Relaxed crystal structures

Cu2HgO2 (C2/m), relaxed in r2SCAN+U:
{"group": "C2/m", "cell": {"a": 5.628, "b": 5.258, "c": 4.982, "beta": 86.63}, "sites": [["Hg", "2a", 0, 0, 0], ["Cu", "4f", 0.25, 0.25, 0.5], ["O", "4i", 0.2831, 0, 0.2378]]}

HgO (Pnma), relaxed in r2SCAN+U:
{"group": "Pnma", "cell": {"a": 6.648, "b": 5.622, "c": 3.584}, "sites": [["Hg", "4c", 0.1148, 0.25, 0.247], ["O", "4c", 0.3633, 0.25, 0.5756]]}

Cu3BO3 (R-3c), relaxed in r2SCAN+U:
{"group": "R-3c", "cell": {"a": 9.825, "c": 5.91}, "sites": [["B", "6a", 0, 0, 0.25], ["Cu", "18d", 0.5, 0, 0], ["O", "18e", 0.1393, 0, 0.25]]}

AgCu3O2 (R-3m), relaxed in r2SCAN+U:
{"group": "R-3m", "cell": {"a": 5.718, "c": 8.958}, "sites": [["Ag", "3a", 0, 0, 0], ["Cu", "9e", 0.5, 0, 0], ["O", "6c", 0, 0, 0.2428]]}

AgCu5O3 (P-3m1), relaxed in r2SCANh:
{"group": "P-3m1", "cell": {"a": 5.857, "c": 8.272}, "sites": [["Ag", "2d", "1/3", "2/3", 0.656], ["Cu", "1a", 0, 0, 0], ["Cu", "3e", 0.5, 0, 0], ["Cu", "6i", 0.1678, 0.8322, 0.3081], ["O", "2c", 0, 0, 0.2259], ["O", "2d", "1/3", "2/3", 0.9171], ["O", "2d", "1/3", "2/3", 0.3947]]}

TlCuO (Pnma), relaxed in r2SCANh:
{"group": "Pnma", "cell": {"a": 9.323, "b": 5.044, "c": 5.109}, "sites": [["Tl", "4c", 0.1672, 0.25, 0.4339], ["Cu", "4a", 0, 0, 0], ["O", "4c", 0.9812, 0.25, 0.7456]]}
